Relaxed structures from a DFT study of an O vacancy in a stack of amorphous SiO2 between Pt(111) electrodes

They can include metastable forms and reference structures, such as a clean host or a free molecule. Learned potentials proposed many of the starting structures, and made any amorphous part.

A periodic cell (O75Pt75Si38), relaxed in r2SCAN:
188
Lattice="10.0476 0 0 0.3865 10.0402 0 0.9044 -0.2155 30.2441" pbc="T T T"
Pt 4.202 1.437 0.105
Pt 6.822 2.171 0.085
Pt 9.504 2.798 0.11
Pt 0.306 5.522 0.052
Pt 5.711 6.792 0.133
Pt 1.155 8.17 0.06
Pt 3.819 8.795 0.083
Pt 6.556 9.524 0.083
Pt 8.913 0.108 0.172
Pt 1.527 0.754 0.175
Pt 2.329 3.396 0.234
Pt 7.59 4.817 0.179
Pt 8.449 7.486 0.18
Pt 5.798 0.985 2.345
Pt 8.515 1.728 2.314
Pt 10.052 6.971 2.309
Pt 2.728 7.649 2.32
Pt 3.081 0.307 2.43
Pt 3.861 3.002 2.413
Pt 6.5 3.691 2.389
Pt 9.252 4.367 2.441
Pt 1.934 5.016 2.376
Pt 4.607 5.671 2.38
Pt 5.416 8.366 2.374
Pt 8.123 9.034 2.429
Pt 0.775 9.658 2.444
Pt 1.145 2.336 2.459
Pt 7.296 6.346 2.466
Pt 7.374 0.572 4.593
Pt 5.405 2.569 4.609
Pt 3.492 4.582 4.645
Pt 1.552 6.587 4.574
Pt 9.665 8.536 4.639
Pt 5.045 9.943 4.613
Pt 10.059 1.199 4.685
Pt 2.684 1.872 4.706
Pt 8.112 3.221 4.658
Pt 0.779 3.9 4.67
Pt 6.192 5.244 4.74
Pt 8.879 5.893 4.693
Pt 4.248 7.261 4.652
Pt 6.954 7.92 4.663
Pt 2.31 9.269 4.679
Pt 8.88 0.095 6.869
Pt 4.252 1.466 6.887
Pt 6.946 2.143 6.856
Pt 9.661 2.796 6.897
Pt 2.316 3.458 6.904
Pt 5.014 4.157 6.938
Pt 10.457 5.463 6.884
Pt 3.131 6.136 6.906
Pt 8.471 7.445 6.931
Pt 1.158 8.126 6.869
Pt 3.872 8.831 6.869
Pt 6.564 9.488 6.859
Pt 7.734 4.823 7.032
Pt 5.79 6.818 6.994
Pt 1.561 0.785 7.087
Pt 5.853 1.06 9.109
Pt 8.477 1.632 9.141
Pt 1.994 5.091 9.13
Pt 5.402 8.298 9.133
Pt 1.12 2.245 9.234
Pt 3.851 3.014 9.173
Pt 6.502 3.664 9.239
Pt 9.131 4.36 9.193
Pt 10.009 7.002 9.177
Pt 2.655 7.686 9.163
Pt 8.108 9.029 9.166
Pt 0.683 9.609 9.235
Pt 3.024 0.286 9.252
Pt 4.601 5.639 9.501
Pt 7.313 6.387 9.478
O 10.45 3.624 10.697
O 4.949 9.645 10.771
Si 5.904 6.179 11.318
O 5.323 7.407 12.217
Si 10.145 3.37 12.265
Si 5.156 9.031 12.266
O 6.494 5.101 12.376
O 9.648 1.868 12.598
O 9.029 4.428 12.769
O 6.56 9.564 12.899
O 1.551 3.486 12.995
O 3.844 9.468 13.113
Si 7.601 4.697 13.485
Si 9.777 1.182 14.063
O 3.727 4.784 14.116
O 8.502 0.193 14.187
O 1.151 0.416 14.17
O 7.114 3.342 14.224
Si 2.133 4.331 14.214
Si 2.775 9.419 14.319
Si 7.322 9.804 14.311
O 1.113 5.561 14.38
O 2.131 7.943 14.389
O 7.731 5.894 14.562
O 6.12 0.977 15
O 9.749 2.39 15.18
Si 1.133 6.959 15.174
O 9.694 7.553 15.211
O 7.26 8.439 15.193
Si 6.497 2.475 15.45
Si 8.163 7.133 15.511
O 2.431 3.567 15.661
Si 3.951 4.237 15.671
O 3.621 9.699 15.665
O 5.144 3.213 15.924
O 7.608 2.312 16.622
Si 9.174 2.745 16.673
O 4.046 5.47 16.703
O 1.653 6.703 16.68
O 8.025 6.682 17.062
O 9.137 4.302 17.176
Si 3.706 9.469 17.254
Si 3.036 6.477 17.48
O 3.764 7.905 17.647
O 10.089 1.915 17.7
O 4.691 0.072 17.815
O 2.001 0.127 17.877
Si 8.114 5.337 17.953
O 6.615 4.707 18.06
Si 0.657 0.679 18.524
O 5.617 2.356 18.662
O 9.91 9.58 18.785
O 2.678 5.824 18.9
Si 5.122 0.892 19.138
Si 6.005 3.795 19.259
O 8.537 5.657 19.509
O 4.705 4.467 19.94
O 3.74 1.115 20.017
O 0.725 1.004 20.152
O 7.215 3.603 20.333
Si 3.379 5.332 20.266
Si 9.434 0.061 20.355
O 8.134 1.016 20.597
Si 8.233 4.756 20.861
Si 6.634 0.506 20.987
O 2.293 4.454 21.085
O 3.801 6.649 21.087
O 9.672 4.255 21.397
O 9.839 8.924 21.464
Si 4.028 0.743 21.564
O 4.431 9.167 21.615
O 5.533 1.368 21.862
Si 1.03 4.628 22.094
O 7.402 5.394 22.099
O 7.381 9.385 22.082
Si 4.24 7.694 22.225
O 3.02 1.338 22.643
O 1.034 6.172 22.632
Si 8.771 8.837 22.709
O 5.656 7.218 22.806
Si 7.004 6.462 23.246
O 8.331 7.399 23.291
O 3.047 7.786 23.327
O 1.241 3.692 23.406
Si 1.889 6.796 23.873
O 9.517 9.591 23.947
Si 3.247 1.397 24.236
O 3.47 2.963 24.644
O 2.638 5.547 24.613
O 4.386 0.323 24.71
Si 2.193 3.987 24.692
O 6.677 5.899 24.748
O 10.94 7.572 24.873
O 1.874 0.95 24.955
Si 9.966 8.802 25.312
O 4.903 7.693 25.568
Si 4.841 9.282 25.948
O 8.581 8.4 26.002
O 1.372 3.768 26.069
Si 5.865 6.456 26.057
O 10.784 9.627 26.444
Si 1.746 0.378 26.465
O 6.227 9.567 26.735
O 5.058 5.269 26.814
O 3.458 9.522 26.785
O 6.83 7.058 27.216
Si 7.461 8.565 27.155
O 1.699 1.593 27.527
Si 1.826 3.212 27.52
O 3.392 3.608 27.732
Si 4.522 4.679 28.237
O 8.176 9.081 28.473
O 10.929 3.822 28.683
Pt 5.849 3.921 30.003
Pt 3.929 5.941 30.078

A periodic cell (O76Pt75Si38), relaxed in r2SCAN:
189
Lattice="10.0476 0 0 0.3865 10.0402 0 0.9044 -0.2155 30.2441" pbc="T T T"
Pt 0.314 5.519 0.043
Pt 4.202 1.44 0.102
Pt 6.827 2.171 0.082
Pt 9.511 2.801 0.096
Pt 5.718 6.795 0.131
Pt 1.161 8.17 0.053
Pt 3.821 8.798 0.078
Pt 6.552 9.526 0.092
Pt 8.918 0.11 0.165
Pt 1.53 0.757 0.17
Pt 2.332 3.399 0.229
Pt 7.599 4.818 0.173
Pt 8.457 7.487 0.175
Pt 5.796 0.987 2.344
Pt 8.516 1.73 2.303
Pt 10.05 6.97 2.302
Pt 2.726 7.651 2.316
Pt 3.077 0.307 2.427
Pt 3.859 3.001 2.41
Pt 6.499 3.692 2.383
Pt 9.252 4.367 2.433
Pt 1.934 5.017 2.37
Pt 4.605 5.672 2.375
Pt 5.412 8.367 2.373
Pt 8.122 9.034 2.425
Pt 0.772 9.658 2.438
Pt 1.144 2.337 2.454
Pt 7.295 6.346 2.461
Pt 7.372 0.571 4.586
Pt 5.402 2.568 4.603
Pt 8.11 3.22 4.65
Pt 3.486 4.581 4.639
Pt 1.545 6.587 4.566
Pt 4.242 7.261 4.644
Pt 9.659 8.536 4.633
Pt 5.041 9.944 4.609
Pt 10.055 1.2 4.678
Pt 2.679 1.872 4.704
Pt 0.775 3.9 4.664
Pt 6.187 5.242 4.731
Pt 8.874 5.891 4.687
Pt 6.949 7.919 4.657
Pt 2.303 9.27 4.675
Pt 6.942 2.142 6.848
Pt 8.874 0.095 6.863
Pt 4.245 1.463 6.882
Pt 9.657 2.796 6.893
Pt 2.308 3.457 6.9
Pt 5.007 4.152 6.929
Pt 10.448 5.463 6.877
Pt 3.122 6.137 6.896
Pt 8.462 7.444 6.925
Pt 1.147 8.127 6.863
Pt 3.863 8.832 6.863
Pt 6.558 9.489 6.852
Pt 7.726 4.821 7.025
Pt 5.782 6.814 6.981
Pt 1.554 0.787 7.09
Pt 5.846 1.061 9.1
Pt 8.468 1.632 9.137
Pt 1.977 5.088 9.121
Pt 5.392 8.294 9.117
Pt 1.108 2.25 9.239
Pt 3.84 3.01 9.167
Pt 6.493 3.664 9.23
Pt 9.122 4.362 9.188
Pt 9.997 7.003 9.172
Pt 2.642 7.683 9.153
Pt 8.096 9.028 9.16
Pt 0.67 9.609 9.231
Pt 3.01 0.285 9.251
Pt 4.583 5.636 9.475
Pt 7.299 6.385 9.472
O 10.431 3.639 10.702
O 4.917 9.651 10.745
Si 5.869 6.18 11.297
O 5.275 7.406 12.19
Si 5.091 9.026 12.24
Si 10.091 3.394 12.264
O 6.445 5.106 12.367
O 9.551 1.904 12.584
O 8.986 4.469 12.758
O 6.473 9.572 12.902
O 1.485 3.481 13.023
O 3.754 9.444 13.051
Si 7.556 4.72 13.478
Si 9.696 1.185 14.031
O 1.05 0.385 14.07
O 3.646 4.804 14.132
O 8.416 0.206 14.163
O 7.084 3.359 14.216
Si 2.063 4.319 14.25
Si 2.667 9.391 14.239
O 2.046 7.905 14.317
Si 7.242 9.819 14.307
O 1.022 5.527 14.45
O 7.672 5.921 14.551
O 6.051 1.004 14.988
O 9.718 2.361 15.183
Si 1.07 6.96 15.177
O 9.639 7.574 15.213
O 7.196 8.458 15.198
Si 6.452 2.496 15.439
Si 8.107 7.154 15.508
O 3.474 9.7 15.596
O 2.396 3.554 15.689
Si 3.902 4.257 15.682
O 5.115 3.254 15.922
O 7.564 2.321 16.606
Si 9.13 2.747 16.662
O 3.997 5.49 16.712
O 1.628 6.767 16.683
O 9.108 4.314 17.135
O 7.988 6.695 17.056
Si 3.584 9.503 17.182
Si 3.014 6.529 17.48
O 3.757 7.955 17.605
O 4.531 0.223 17.664
O 10.017 1.935 17.729
O 1.859 0.082 17.845
Si 8.101 5.347 17.938
O 6.607 4.714 18.059
Si 10.625 0.7 18.558
O 5.63 2.363 18.668
O 2.681 5.914 18.923
O 9.804 9.664 18.922
Si 5.029 0.919 19.012
Si 6.003 3.804 19.259
O 8.556 5.653 19.486
O 6.156 0.034 19.81
O 4.682 4.461 19.905
O 3.739 1.115 19.999
O 0.768 1.049 20.174
O 7.206 3.634 20.344
Si 3.389 5.357 20.262
Si 9.467 0.153 20.491
O 8.238 1.149 20.886
Si 8.249 4.778 20.852
O 2.294 4.474 21.063
O 3.873 6.624 21.124
Si 6.769 0.558 21.246
O 9.686 4.281 21.404
Si 4.041 0.732 21.538
O 9.884 8.99 21.577
O 4.456 9.163 21.605
O 5.522 1.405 21.855
Si 1.053 4.633 22.097
O 7.439 5.443 22.088
Si 4.305 7.699 22.236
O 7.489 9.547 22.427
O 3.018 1.291 22.629
O 1.088 6.165 22.669
O 5.742 7.286 22.818
Si 8.889 8.867 22.875
Si 7.068 6.491 23.259
O 8.413 7.4 23.343
O 3.121 7.766 23.349
O 1.281 3.669 23.388
Si 1.993 6.746 23.897
O 9.705 9.532 24.109
Si 3.279 1.332 24.219
O 3.507 2.893 24.629
O 2.761 5.475 24.574
O 4.448 0.278 24.659
Si 2.25 3.937 24.669
O 6.719 5.901 24.747
O 1.937 0.868 24.987
O 1.041 7.469 24.974
Si 10.142 8.699 25.445
O 4.942 7.679 25.586
Si 4.957 9.277 25.925
O 1.42 3.747 26.045
Si 5.906 6.442 26.062
O 8.76 8.263 26.114
Si 1.874 0.35 26.524
O 6.396 9.543 26.62
O 10.966 9.51 26.58
O 5.103 5.253 26.815
O 3.641 9.583 26.844
O 6.868 7.039 27.227
Si 7.558 8.516 27.16
O 1.759 1.594 27.54
Si 1.86 3.214 27.51
O 3.42 3.619 27.729
Si 4.55 4.682 28.239
O 8.204 9.065 28.5
O 10.946 3.821 28.662
Pt 5.858 3.921 30.014
Pt 3.938 5.945 30.074

A periodic cell (O75Pt75Si38), relaxed in HSE06:
188
Lattice="10.0476 0 0 0.3865 10.0402 0 0.9044 -0.2155 30.2441" pbc="T T T"
Pt 8.47 7.703 0.044
Pt 4.176 1.587 0.11
Pt 9.441 2.939 0.119
Pt 6.52 9.775 0.144
Pt 8.894 0.31 0.161
Pt 1.505 0.868 0.223
Pt 7.503 4.96 0.176
Pt 3.784 8.878 0.159
Pt 2.293 3.495 0.255
Pt 5.565 6.85 0.251
Pt 9.955 7.066 2.09
Pt 5.805 1.104 2.293
Pt 8.492 1.858 2.281
Pt 6.429 3.823 2.337
Pt 1.844 5.13 2.324
Pt 2.672 7.747 2.303
Pt 3.802 3.096 2.41
Pt 9.194 4.503 2.417
Pt 4.523 5.792 2.418
Pt 8.099 9.122 2.422
Pt 0.741 9.711 2.437
Pt 3.077 0.408 2.466
Pt 1.107 2.413 2.493
Pt 7.246 6.471 2.467
Pt 5.398 8.482 2.456
Pt 7.361 0.639 4.545
Pt 5.372 2.674 4.527
Pt 1.503 6.676 4.469
Pt 4.668 0.022 4.61
Pt 8.086 3.308 4.6
Pt 0.725 3.966 4.633
Pt 3.403 4.663 4.596
Pt 8.841 5.97 4.641
Pt 9.632 8.558 4.582
Pt 10.014 1.219 4.681
Pt 2.634 1.937 4.712
Pt 4.203 7.342 4.703
Pt 6.906 7.964 4.689
Pt 2.309 9.348 4.682
Pt 6.123 5.311 4.752
Pt 8.848 0.115 6.835
Pt 4.214 1.535 6.828
Pt 6.93 2.208 6.754
Pt 10.431 5.501 6.797
Pt 1.148 8.166 6.797
Pt 6.528 9.532 6.813
Pt 9.631 2.825 6.857
Pt 2.246 3.488 6.863
Pt 4.966 4.207 6.898
Pt 3.102 6.185 6.871
Pt 8.437 7.466 6.881
Pt 3.864 8.904 6.876
Pt 7.715 4.86 7.007
Pt 5.756 6.863 7.035
Pt 1.535 0.821 7.115
Pt 5.812 1.081 9.011
Pt 8.416 1.65 9.087
Pt 3.835 3.06 9.097
Pt 9.088 4.375 9.144
Pt 1.97 5.133 9.051
Pt 9.968 7.026 9.095
Pt 2.597 7.713 9.139
Pt 8.078 9.06 9.108
Pt 2.991 0.29 9.243
Pt 1.066 2.276 9.205
Pt 6.465 3.645 9.208
Pt 5.376 8.327 9.151
Pt 10.674 9.615 9.208
Pt 7.271 6.393 9.431
Pt 4.579 5.666 9.453
O 10.392 3.614 10.643
O 4.839 9.572 10.765
Si 5.883 6.155 11.277
Si 10.134 3.352 12.215
O 5.29 7.356 12.2
O 6.498 5.077 12.32
Si 5.129 8.979 12.252
O 9.658 1.851 12.574
O 9.023 4.398 12.746
O 6.558 9.493 12.85
O 1.55 3.482 12.922
O 3.874 9.435 13.165
Si 7.589 4.671 13.441
Si 9.781 1.139 14.023
O 3.756 4.722 14.048
O 8.513 0.135 14.112
O 1.161 0.389 14.132
Si 2.154 4.312 14.138
O 7.095 3.324 14.187
Si 7.336 9.749 14.25
O 1.167 5.565 14.304
Si 2.789 9.418 14.352
O 7.723 5.868 14.514
O 2.158 7.942 14.454
O 6.14 0.933 14.924
O 9.738 2.309 15.173
Si 1.152 6.919 15.164
O 9.707 7.49 15.198
O 7.287 8.402 15.164
Si 6.489 2.428 15.394
Si 8.172 7.082 15.479
O 2.429 3.546 15.586
Si 3.957 4.186 15.607
O 3.596 9.749 15.712
O 5.129 3.144 15.881
O 7.582 2.261 16.579
O 4.062 5.426 16.628
Si 9.154 2.65 16.659
O 1.651 6.608 16.666
O 8.04 6.595 17.021
O 9.148 4.202 17.172
Si 3.69 9.435 17.287
Si 3.056 6.413 17.431
O 3.76 7.852 17.585
O 10.023 1.773 17.691
O 1.979 0.042 17.95
O 4.658 0.021 17.906
Si 8.143 5.263 17.929
O 6.643 4.646 18.071
Si 0.627 0.596 18.571
O 5.644 2.301 18.716
O 2.739 5.744 18.852
O 9.921 9.479 18.908
Si 5.121 0.854 19.209
Si 6.046 3.748 19.283
O 8.599 5.593 19.472
O 4.761 4.443 19.967
O 3.761 1.117 20.111
O 0.713 0.987 20.183
Si 3.423 5.304 20.239
O 7.264 3.571 20.347
Si 9.454 0.023 20.454
O 8.145 0.968 20.65
Si 8.305 4.717 20.836
O 3.808 6.657 21.018
Si 6.656 0.464 21.058
O 2.343 4.441 21.078
O 9.737 4.207 21.382
Si 4.078 0.714 21.641
O 9.878 8.944 21.622
O 4.475 9.139 21.644
O 5.577 1.346 21.927
Si 1.087 4.579 22.094
O 7.51 5.4 22.068
Si 4.269 7.647 22.193
O 7.416 9.379 22.186
O 1.064 6.111 22.659
O 5.69 7.148 22.727
O 3.13 1.252 22.791
Si 8.785 8.825 22.844
Si 7.023 6.411 23.22
O 3.103 7.696 23.317
O 1.322 3.629 23.391
O 8.314 7.383 23.398
Si 1.935 6.735 23.884
O 9.505 9.54 24.122
Si 3.404 1.365 24.372
O 2.659 5.49 24.642
O 3.538 2.95 24.712
Si 2.227 3.929 24.708
O 6.604 5.786 24.671
O 4.592 0.376 24.92
O 11.013 7.531 24.888
O 2.044 0.872 25.073
Si 10.079 8.739 25.431
O 5.017 7.722 25.586
Si 5.859 6.375 25.999
O 1.362 3.689 26.055
Si 5.015 9.271 26.105
O 8.783 8.297 26.25
O 10.96 9.537 26.531
Si 1.892 0.333 26.586
O 4.957 5.286 26.781
O 6.407 9.391 26.95
O 3.635 9.533 26.946
O 6.933 6.812 27.119
Si 7.574 8.281 27.298
Si 1.809 3.202 27.534
O 1.735 1.58 27.599
O 3.358 3.631 27.74
Si 4.445 4.741 28.23
O 10.909 3.858 28.673
O 8.118 8.433 28.802
Pt 5.768 4.038 30.003
Pt 3.819 6.027 30.032
Pt 7.689 2.123 30.229
Pt 11.162 5.393 30.18
Pt 2.062 8.134 30.22
